Relaxed surfaces of Zr2SnO2 (I4/mmm)

Miller indices refer to the conventional cell with roughly a = 3.7 Å, c = 11.9 Å. A slab's termination, or an adsorbate's site, needn't be the most stable one. Unless it was free, the lattice is the bulk crystal's, which may come from another functional.

A (103) slab (12 O, 6 Sn and 12 Zr atoms), relaxed in r2SCAN:
30
Lattice="3.6548 0 0 -1.8274 8.1127 0 0 0 29.8173" pbc="T T F"
O 1.827 2.182 7.485
Sn 1.827 5.749 7.923
Zr 0 3.103 8.222
Zr 1.827 0.211 8.258
O 0 1.003 8.855
O 0 7.947 10.27
Zr 0 5.811 10.725
Sn 1.827 3.263 10.785
Zr 0 0.719 11.105
O 1.827 6.664 11.539
O 0 5.387 12.86
Zr 0 3.3 13.442
Sn 1.827 0.716 13.603
Zr 1.827 6.241 13.653
O 1.827 4.136 14.218
O 0 2.914 15.599
Zr 0 0.809 16.164
Sn 0 6.333 16.214
Zr 1.827 3.749 16.375
O 1.827 1.662 16.958
O 0 0.385 18.279
Zr 1.827 6.33 18.712
Sn 0 3.786 19.033
Zr 1.827 1.239 19.092
O 0 7.215 19.547
O 1.827 6.046 20.962
Zr 1.827 3.947 21.595
Zr 0 6.839 21.559
Sn 0 1.301 21.895
O 0 4.868 22.333

A (105) slab (24 O, 12 Sn and 24 Zr atoms), relaxed in r2SCAN:
60
Lattice="7.3097 0 0 -1.8274 10.9201 0 0 0 27.0088" pbc="T T F"
O 3.663 2.11 7.264
Sn 0.007 0.018 7.714
O 1.926 4.674 7.978
O 5.389 4.705 7.977
Zr 2.013 2.625 8.202
Zr 5.298 2.665 8.206
O 0.007 3.196 8.932
Zr 0.015 5.316 8.853
Zr 3.633 5.445 8.978
Sn 5.529 8.002 9.182
Sn 1.761 7.942 9.335
O 1.931 1.695 10.03
O 5.389 1.706 10.023
Zr 3.756 10.469 10.138
Zr -0.083 10.455 10.164
O 3.664 0.104 10.927
Zr 0.008 2.391 10.996
Zr 3.66 2.392 11.113
O -0.002 0.209 11.193
Sn 1.831 4.859 11.427
Sn 5.508 4.93 11.371
Zr 0.01 7.361 12.024
Zr 3.646 7.363 12.022
O -0.027 9.52 12.093
O 3.681 9.509 12.055
Zr 1.833 10.15 12.931
O 1.829 7.987 13.039
O 5.478 7.957 12.999
Zr 5.475 10.147 13.142
Sn 1.871 1.731 13.513
Sn 5.439 1.761 13.496
Zr 0.007 4.265 13.867
O 3.653 6.424 13.97
O 0.004 6.454 14.009
Zr 3.649 4.261 14.078
O 5.509 4.892 14.916
O 1.801 4.903 14.953
Zr 1.836 7.048 14.986
Zr 5.472 7.051 14.985
Sn -0.026 9.481 15.637
Sn 3.651 9.552 15.582
O 0.002 3.282 15.816
Zr 3.65 1.099 15.896
Zr -0.008 1.101 16.013
O 3.645 3.387 16.082
Zr 5.566 3.957 16.845
Zr 1.726 3.942 16.871
O 1.921 1.785 16.986
O 5.379 1.797 16.979
Sn 3.721 6.469 17.673
Sn -0.046 6.409 17.827
Zr 1.85 8.967 18.031
O -0.007 0.295 18.077
Zr 5.467 9.096 18.156
Zr 2.012 0.827 18.803
Zr 5.296 0.866 18.807
O 0.093 9.706 19.032
O 3.556 9.737 19.031
Sn -0.007 3.474 19.295
O 3.647 1.381 19.744

A (102) slab (28 O, 14 Sn and 28 Zr atoms), relaxed in r2SCAN:
70
Lattice="7.3097 0 0 0 14.017 0 0 0 25.9148" pbc="T T F"
O 3.651 11.133 7.222
O 0.001 10.255 7.461
Sn 7.302 13.625 7.922
Zr 1.845 11.283 8.079
Zr 5.456 11.278 8.098
Zr 7.303 8.552 8.621
Sn 1.667 5.938 8.847
Sn 5.63 5.933 8.831
Zr 3.649 8.119 8.821
O 5.351 9.35 8.89
O 1.946 9.379 8.93
O 1.824 2.566 9.11
O 5.485 2.563 9.111
Zr 3.656 3.545 9.734
Zr 7.308 3.545 9.672
Zr 1.769 0.74 10.084
Zr 5.538 0.741 10.099
Sn 3.654 12.181 10.436
O 3.654 1.514 10.541
Sn 7.294 12.093 10.544
O 7.303 8.678 10.646
O 0 1.644 10.727
O 3.659 8.68 10.78
Zr 1.847 9.714 11.265
Zr 5.464 9.701 11.311
Zr 3.659 6.579 11.572
Zr 0.001 6.696 11.614
O 5.503 7.563 12.134
O 1.822 0.693 12.208
O 5.486 0.701 12.227
Sn 1.867 4.149 12.165
Sn 5.441 4.146 12.155
O 1.805 7.658 12.166
Zr 3.656 1.681 12.824
Zr 7.303 1.69 12.916
Zr 1.834 12.665 12.999
Zr 5.481 12.674 13.09
O 0.023 6.696 13.749
Sn 7.27 10.206 13.749
O 0.006 13.661 13.706
O 3.651 13.654 13.688
O 3.634 6.792 13.781
Sn 3.696 10.208 13.76
Zr 1.826 7.659 14.301
Zr 5.478 7.775 14.343
Zr 7.29 4.641 14.65
Zr 3.673 4.653 14.604
O 5.478 5.675 15.135
O 1.827 12.711 15.188
O 1.834 5.677 15.269
Sn 1.843 2.261 15.371
O 5.483 12.84 15.374
Sn 5.483 2.174 15.479
Zr 0.058 13.615 15.831
Zr 3.599 13.614 15.816
Zr 1.829 10.809 16.243
Zr 5.481 10.81 16.181
O 0.004 11.789 16.805
O 3.652 11.792 16.804
O 3.786 5.005 17.025
O 7.191 4.976 16.985
Zr 5.488 6.235 17.094
Sn 0.16 8.417 17.068
Sn 3.507 8.422 17.084
Zr 1.834 5.802 17.294
Zr 3.681 3.077 17.816
Zr 7.292 3.071 17.836
Sn 1.835 0.73 17.993
O 1.826 4.1 18.454
O 5.486 3.222 18.693

A (101) slab (16 O, 8 Sn and 16 Zr atoms), relaxed in r2SCAN:
40
Lattice="6.5146 0 0 2.0505 7.0162 0 0 0 28.9811" pbc="T T F"
Sn 6.274 0.05 7.929
O 4.421 4.413 8.334
O 3.131 1.001 8.447
Zr 4.669 2.408 8.833
Zr 5.679 6.001 8.776
Zr 1.639 1.373 9.873
Zr 2.71 4.972 9.854
O 3.064 2.932 10.075
O 4.242 6.364 10.232
Sn 6.51 3.808 10.915
Sn 5.46 0.307 10.986
O 2.276 1.241 11.905
O 3.294 4.753 11.901
Zr 3.88 2.683 12.228
Zr 4.926 6.167 12.294
Zr 0.669 1.711 13.288
Zr 1.682 5.218 13.27
O 2.196 3.168 13.601
O 3.239 6.669 13.616
Sn 4.475 0.625 14.481
Sn 5.479 4.081 14.5
O 1.243 1.538 15.38
O 2.251 5.054 15.366
Zr 2.77 2.996 15.693
Zr 3.808 6.505 15.711
Zr 7.078 5.556 16.687
Zr 6.074 2.023 16.753
O 1.163 3.466 17.076
O 2.195 6.97 17.08
Sn 4.494 4.4 17.995
Sn 3.444 0.898 18.066
O 7.762 5.359 18.749
O 6.889 1.774 18.906
Zr 1.8 3.333 19.108
Zr 2.779 6.751 19.127
Zr 5.285 2.298 20.148
Zr 6.325 5.722 20.205
O 6.822 3.705 20.534
O 5.532 0.293 20.647
Sn 3.679 4.657 21.052
